Relaxed structures from a DFT study of an O vacancy in amorphous In-Ga oxide (In:Ga = 2:1)

They can include metastable forms and reference structures, such as a clean host or a free molecule. Learned potentials proposed many of the starting structures, and made any amorphous part.

A periodic cell (Ga24In48O107), relaxed in HSE06:
179
Lattice="13.2038 0 0 0 13.2038 0 0 0 13.2038" pbc="T T T"
In 4.052 5.513 0.049
O 0.078 5.745 0.142
In 2.354 1.464 0.2
O 10.96 3.296 0.158
In 7.468 9.064 0.237
In 7.632 5.314 0.298
In 5.431 2.429 0.426
O 9.789 5.839 0.523
O 8.789 0.654 0.574
Ga 4.789 10.814 0.626
O 2.975 10.346 0.722
O 5.734 4.407 0.788
In 9.989 7.884 0.843
In 12.445 10.136 0.864
Ga 12.213 2.071 0.975
O 8.372 3.517 1.096
O 11.989 8.173 1.149
In 10.386 12.609 1.129
Ga 1.939 11.816 1.209
Ga 2.83 8.605 1.334
O 3.511 2.669 1.457
O 6.138 0.933 1.683
O 6.803 6.514 1.893
In 13.166 6.601 1.97
O 2.646 0.099 2.087
O 3.771 5.337 2.127
In 10.06 4.239 2.169
O 11.017 10.902 2.244
O 0.59 11.104 2.183
O 7.291 9.351 2.429
O 5.069 11.167 2.422
O 11.807 0.523 2.469
O 1.392 8.097 2.456
O 11.916 3.03 2.594
In 8.005 1.077 2.693
Ga 5.649 5.228 2.699
O 4.048 8.405 2.702
O 8.845 12.404 2.726
Ga 2.811 3.744 2.821
O 11.563 5.656 2.83
In 4.774 13.111 2.947
O 9.619 8.18 2.989
In 9.085 10.376 3.005
Ga 7.915 7.414 3.097
O 1.419 5.217 3.168
O 9.448 2.35 3.442
O 1.458 2.512 3.372
O 8.809 5.654 3.494
O 6.652 3.968 3.64
In 3.028 6.763 3.608
In 12.425 12.059 3.602
Ga 2.031 0.844 3.781
In 5.543 9.533 3.751
Ga 11.1 1.622 3.862
In 13.181 3.921 4.104
O 4.893 6.062 4.247
In 0.862 9.178 4.238
O 6.31 0.652 4.287
O 3.853 3.403 4.381
In 10.611 6.522 4.503
O 3.542 0.178 4.622
O 7.044 8.003 4.658
O 12.556 10.426 4.788
O 0.816 13.11 4.785
In 5.734 2.576 4.878
Ga 8.024 4.582 4.908
O 12.344 7.892 4.936
O 9.676 10.397 5.002
O 11.224 13.185 5.002
O 6.65 10.926 5.074
O 1.968 7.56 5.222
O 2.387 10.253 5.158
O 12.05 2.476 5.291
O 12.171 5.236 5.423
Ga 11.216 9.307 5.563
Ga 5.692 6.906 5.651
O 4.792 8.563 5.66
Ga 6.814 12.663 5.683
O 9.595 5.041 5.817
O 7.534 3.015 5.937
O 8.426 0.313 5.973
O 9.801 7.936 6.015
In 7.947 9.456 5.963
O 1.404 4.461 6.091
O 7.101 5.755 6.193
In 0.421 6.494 6.152
In 2.458 12.132 6.18
In 3.416 4.19 6.275
In 9.985 12.154 6.345
In 12.705 0.677 6.432
Ga 3.197 9.082 6.418
In 11.078 3.905 6.775
O 4.944 2.817 6.879
O 4.622 5.773 6.97
Ga 8.354 1.828 7.17
O 11.26 10.213 7.192
O 5.957 13.067 7.304
In 8.86 6.558 7.412
O 8.504 11.039 7.369
O 3.045 0.534 7.48
O 3.388 10.66 7.476
O 0.75 12.323 7.499
O 10.114 2.254 7.572
O 0.579 1.881 7.723
Ga 4.701 1.147 7.761
Ga 0.987 3.65 7.807
In 6.245 4.474 7.797
O 2.721 7.983 7.847
O 7.727 8.439 7.815
O 11.307 12.932 7.861
O 0.018 7.174 8.022
O 12.613 4.406 8.156
O 10.13 5.102 8.349
O 2.651 4.165 8.465
In 9.729 9.602 8.491
O 7.495 3.042 8.603
In 12.55 11.235 8.598
O 8.314 0.567 8.719
In 3.811 6.407 8.809
O 7.495 5.782 8.944
In 7.251 11.925 8.864
In 1.538 0.474 9.015
O 10.165 7.664 9.072
Ga 1.287 8.043 9.072
In 11.841 6.02 9.245
O 5.774 10.424 9.155
Ga 3.951 10.682 9.184
In 10.39 1.085 9.32
Ga 6.854 8.875 9.452
O 4.898 1.691 9.554
O 0.651 9.709 9.559
O 5.043 4.847 9.682
O 5.339 7.679 9.71
In 8.875 4.394 9.858
O 8.283 10.266 9.939
O 11.148 10.336 9.926
O 3.12 12.295 9.967
In 7.137 1.697 10.137
In 3.549 3.326 10.297
O 2.416 7.028 10.261
O 1.788 2.062 10.413
O 0.149 12.351 10.391
O 12.118 1.507 10.53
Ga 6.416 6.143 10.569
O 9.227 2.497 10.67
O 12.937 7.131 10.678
O 3.312 9.84 10.709
O 6.551 12.881 10.67
Ga 9.471 7.436 10.785
O 7.664 7.759 10.848
O 10.166 12.844 10.835
O 10.3 5.752 10.936
O 12.962 4.407 11.023
In 4.514 0.096 11.103
In 12.332 9.044 11.073
Ga 0.181 2.632 11.201
In 1.652 11.078 11.237
In 9.667 10.875 11.441
O 7.558 4.908 11.485
Ga 11.906 13.039 11.52
In 1.233 5.911 11.629
In 4.23 8.221 11.575
O 2.842 4.566 11.881
O 10.363 8.628 11.907
O 4.007 1.837 12.131
O 5.411 6.571 12.128
O 6.928 1.823 12.229
O 0.503 9.803 12.433
In 11.501 5.105 12.507
In 9.121 2.392 12.725
O 11.321 11.35 12.719
O 1.876 12.649 12.78
In 7.147 12.885 12.825
O 5.487 9.39 12.949
O 8.189 11.078 12.954
O 5.082 12.391 12.958
O 11.607 0.665 13.147
O 0.535 2.363 13.096
O 2.931 7.413 13.142

A periodic cell (Ga24In48O107), relaxed in r2SCAN:
179
Lattice="13.2038 0 0 0 13.2038 0 0 0 13.2038" pbc="T T T"
In 4.046 5.512 0.047
In 2.315 1.489 0.088
O 10.929 3.264 0.101
O 0.075 5.699 0.157
In 7.427 9.029 0.184
In 7.594 5.331 0.311
In 5.412 2.434 0.376
O 8.825 0.666 0.533
O 9.771 5.824 0.54
Ga 4.776 10.822 0.574
O 2.958 10.366 0.691
O 5.718 4.401 0.805
In 9.971 7.889 0.819
Ga 12.213 2.086 0.93
In 12.458 10.141 0.877
O 8.325 3.5 1.113
O 11.982 8.164 1.114
In 10.408 12.602 1.11
Ga 1.938 11.844 1.213
O 3.457 2.735 1.321
Ga 2.833 8.621 1.292
O 6.149 0.917 1.603
O 6.734 6.511 1.937
In 13.163 6.625 1.956
O 2.658 0.14 2.06
O 3.765 5.375 2.132
In 10.036 4.234 2.165
O 0.623 11.09 2.226
O 11.042 10.899 2.271
O 1.397 8.128 2.427
O 7.284 9.326 2.399
O 5.079 11.166 2.372
O 11.78 0.536 2.472
O 11.893 3.036 2.54
In 8.021 1.115 2.641
Ga 2.771 3.756 2.719
Ga 5.605 5.199 2.724
O 4.072 8.386 2.652
O 8.847 12.419 2.692
O 11.59 5.628 2.84
In 4.774 13.116 2.895
O 9.618 8.178 2.975
In 9.07 10.386 2.978
O 1.416 5.256 3.132
Ga 7.904 7.412 3.082
O 1.416 2.548 3.297
O 9.442 2.391 3.462
O 8.811 5.658 3.477
O 6.65 3.976 3.64
In 2.988 6.813 3.581
In 12.434 12.095 3.612
In 5.531 9.546 3.727
Ga 2.057 0.91 3.759
Ga 11.095 1.641 3.858
In 13.134 3.985 4.024
O 6.356 0.626 4.209
O 3.872 3.292 4.204
In 0.868 9.266 4.182
O 4.757 5.932 4.39
In 10.617 6.549 4.487
O 3.577 0.237 4.598
O 7.017 7.98 4.64
In 5.757 2.523 4.843
O 0.844 13.164 4.766
Ga 8.041 4.575 4.898
O 12.345 7.939 4.879
O 12.594 10.502 4.864
O 11.238 0.024 5.015
O 9.693 10.411 4.973
O 6.672 10.921 5.026
O 2.452 10.299 5.069
O 1.966 7.644 5.218
O 12.074 2.523 5.255
O 12.206 5.285 5.419
Ga 11.23 9.338 5.545
O 4.771 8.568 5.621
Ga 6.847 12.66 5.632
Ga 5.693 6.924 5.672
O 9.615 5.051 5.806
O 8.456 0.312 5.922
O 7.559 2.99 5.889
In 3.564 4.408 5.942
In 7.959 9.443 5.938
O 9.797 7.959 6.006
O 1.538 4.572 6.077
In 2.462 12.158 6.134
O 7.107 5.745 6.171
In 0.436 6.55 6.182
In 10.009 12.154 6.343
In 12.726 0.734 6.431
Ga 3.16 9.07 6.375
O 4.907 2.902 6.802
In 11.128 3.924 6.764
O 4.665 5.841 7.019
Ga 8.381 1.826 7.125
O 11.244 10.237 7.183
O 5.96 13.116 7.229
O 8.49 11.041 7.337
O 3.051 0.552 7.44
In 8.878 6.552 7.406
O 3.325 10.649 7.447
O 10.146 2.252 7.525
O 0.75 12.36 7.473
Ga 4.696 1.206 7.681
O 0.632 1.963 7.7
Ga 1.107 3.73 7.768
In 6.234 4.486 7.801
O 2.702 7.974 7.835
O 7.701 8.428 7.798
O 11.323 12.953 7.867
O 13.182 7.274 8.035
O 12.711 4.493 8.07
O 10.176 5.087 8.347
In 9.71 9.603 8.48
O 7.516 3.049 8.551
O 2.641 4.314 8.612
In 12.551 11.255 8.584
O 8.323 0.561 8.671
In 3.731 6.332 8.829
In 7.228 11.926 8.82
O 7.516 5.794 8.946
In 1.547 0.504 8.99
O 10.148 7.66 9.058
Ga 1.289 8.096 9.075
O 5.743 10.423 9.096
Ga 3.918 10.679 9.145
In 10.383 1.096 9.302
In 11.878 6.01 9.266
Ga 6.816 8.868 9.432
O 4.911 1.701 9.486
O 0.653 9.758 9.573
O 5.083 4.835 9.718
O 5.319 7.657 9.697
In 8.884 4.399 9.844
O 8.248 10.269 9.923
O 11.126 10.357 9.916
O 3.09 12.308 9.921
In 7.131 1.698 10.086
In 3.56 3.329 10.312
O 2.419 7.104 10.3
O 1.785 2.053 10.44
O 0.139 12.375 10.374
O 12.103 1.545 10.509
O 9.217 2.49 10.627
Ga 6.407 6.133 10.571
O 6.564 12.875 10.643
O 12.927 7.168 10.707
O 3.317 9.87 10.701
Ga 9.447 7.438 10.768
O 10.283 5.762 10.937
O 7.64 7.772 10.863
O 10.16 12.874 10.857
In 4.521 0.087 11.035
O 12.931 4.463 10.96
In 12.305 9.081 11.093
Ga 0.165 2.686 11.151
In 1.647 11.093 11.229
In 9.631 10.893 11.429
O 7.56 4.889 11.493
In 4.195 8.2 11.53
Ga 11.924 13.065 11.489
In 1.232 5.956 11.649
O 2.821 4.58 11.883
O 10.323 8.632 11.902
O 4.018 1.846 12.054
O 6.922 1.834 12.191
O 5.435 6.579 12.155
O 0.52 9.8 12.448
In 11.485 5.105 12.505
In 9.058 2.432 12.685
O 11.291 11.3 12.716
O 1.837 12.661 12.772
In 7.133 12.896 12.833
O 5.445 9.377 12.913
O 5.045 12.407 12.917
O 0.515 2.461 13.048
O 8.15 11.061 12.957
O 2.888 7.4 13.121
O 11.758 0.584 13.167

A periodic cell (Ga24In48O107), relaxed in HSE06:
179
Lattice="13.2038 0 0 0 13.2038 0 0 0 13.2038" pbc="T T T"
In 2.312 1.494 0.09
O 10.921 3.285 0.07
In 4.05 5.539 0.052
O 0.062 5.736 0.119
In 7.446 9.066 0.214
In 7.595 5.337 0.306
In 5.4 2.439 0.384
O 8.793 0.664 0.526
O 9.781 5.84 0.535
Ga 4.787 10.845 0.592
O 2.973 10.384 0.727
O 5.715 4.404 0.798
In 9.972 7.896 0.814
Ga 12.188 2.101 0.894
In 12.444 10.155 0.853
O 8.343 3.531 1.088
O 11.975 8.185 1.123
In 10.389 12.609 1.109
Ga 1.937 11.861 1.201
O 3.431 2.755 1.303
Ga 2.842 8.64 1.323
O 6.105 0.98 1.672
O 6.759 6.498 1.948
In 13.159 6.631 1.926
O 2.655 0.147 2.062
O 3.779 5.381 2.135
In 10.034 4.242 2.151
O 11.017 10.899 2.238
O 0.587 11.137 2.165
O 1.39 8.122 2.441
O 7.295 9.339 2.422
O 5.086 11.18 2.392
O 11.764 0.51 2.47
O 11.871 3.022 2.51
In 7.999 1.07 2.641
Ga 2.771 3.747 2.723
Ga 5.609 5.198 2.723
O 4.06 8.4 2.695
O 8.823 12.393 2.667
O 11.609 5.623 2.834
In 4.764 13.118 2.925
O 9.621 8.167 2.973
In 9.089 10.373 2.985
O 1.42 5.224 3.109
Ga 7.918 7.404 3.094
O 1.426 2.539 3.333
O 9.429 2.344 3.414
O 8.839 5.645 3.489
In 2.983 6.8 3.574
In 12.429 12.077 3.598
O 6.654 4.005 3.664
In 5.547 9.548 3.733
Ga 2.035 0.883 3.764
Ga 11.074 1.609 3.845
In 13.113 3.962 3.978
O 6.335 0.618 4.247
O 3.904 3.286 4.188
In 0.85 9.19 4.241
O 4.742 5.928 4.403
In 10.637 6.529 4.495
O 3.538 0.184 4.6
O 7.017 7.973 4.644
In 5.791 2.535 4.845
O 12.553 10.444 4.785
O 0.821 13.142 4.769
Ga 8.05 4.59 4.918
O 12.332 7.903 4.938
O 9.674 10.401 4.98
O 11.237 13.201 5.013
O 2.385 10.264 5.143
O 6.656 10.913 5.061
O 12.047 2.504 5.23
O 1.954 7.581 5.21
O 12.231 5.239 5.399
O 4.778 8.568 5.628
Ga 11.209 9.319 5.553
Ga 5.689 6.92 5.675
Ga 6.837 12.654 5.66
O 9.63 5.065 5.82
O 8.45 0.299 5.947
O 7.589 2.985 5.877
In 3.598 4.419 5.904
In 7.952 9.443 5.946
O 9.786 7.952 6.002
O 1.592 4.575 6.119
O 7.105 5.743 6.183
In 0.446 6.493 6.191
In 2.458 12.146 6.155
In 10.008 12.15 6.343
In 12.723 0.734 6.419
Ga 3.189 9.082 6.409
O 4.918 2.905 6.791
In 11.129 3.917 6.762
O 4.664 5.831 7.032
Ga 8.384 1.828 7.131
O 11.249 10.244 7.175
O 8.5 11.039 7.343
O 5.964 13.124 7.254
O 3.061 0.544 7.449
In 8.88 6.558 7.413
O 10.143 2.263 7.542
O 3.368 10.663 7.463
O 0.752 12.365 7.483
Ga 4.699 1.217 7.69
O 0.641 1.96 7.682
Ga 1.121 3.728 7.779
In 6.226 4.499 7.823
O 2.717 7.974 7.837
O 7.699 8.432 7.792
O 11.324 12.958 7.853
O 0.003 7.244 8.027
O 12.712 4.489 8.051
O 10.177 5.089 8.351
O 7.503 3.053 8.547
In 9.722 9.61 8.476
In 12.551 11.266 8.585
O 8.32 0.573 8.683
O 2.609 4.335 8.685
In 3.732 6.332 8.843
In 7.248 11.93 8.828
O 7.521 5.792 8.944
In 1.557 0.511 8.978
O 10.145 7.668 9.041
Ga 1.297 8.091 9.06
O 5.765 10.433 9.121
In 11.878 6.008 9.243
Ga 3.942 10.695 9.167
In 10.377 1.093 9.3
Ga 6.827 8.87 9.427
O 4.903 1.722 9.494
O 0.656 9.75 9.554
O 5.082 4.848 9.724
O 5.317 7.669 9.709
In 8.884 4.408 9.845
O 8.273 10.276 9.913
O 11.145 10.347 9.905
O 3.109 12.316 9.935
In 7.124 1.714 10.083
In 3.551 3.34 10.327
O 2.408 7.105 10.297
O 1.78 2.05 10.426
O 0.139 12.373 10.376
O 12.091 1.532 10.502
O 9.197 2.502 10.634
Ga 6.41 6.152 10.573
O 6.553 12.895 10.625
O 12.915 7.149 10.688
O 3.322 9.88 10.712
Ga 9.456 7.447 10.756
O 7.651 7.777 10.835
O 10.161 12.856 10.826
O 10.283 5.77 10.924
In 4.521 0.109 11.046
O 12.931 4.444 10.958
Ga 0.158 2.668 11.136
In 12.323 9.065 11.065
In 1.645 11.1 11.217
In 9.654 10.88 11.417
O 7.568 4.922 11.493
In 4.212 8.223 11.55
Ga 11.906 13.055 11.488
In 1.222 5.925 11.605
O 2.834 4.603 11.893
O 10.345 8.635 11.885
O 4.01 1.851 12.063
O 6.905 1.832 12.19
O 5.432 6.593 12.154
O 0.498 9.825 12.421
In 11.479 5.117 12.484
In 9.05 2.431 12.688
O 11.287 11.331 12.71
O 1.87 12.67 12.759
In 7.154 12.89 12.77
O 5.467 9.401 12.937
O 8.162 11.071 12.918
O 5.086 12.417 12.917
O 0.505 2.43 13.03
O 2.932 7.438 13.146
O 11.691 0.612 13.15
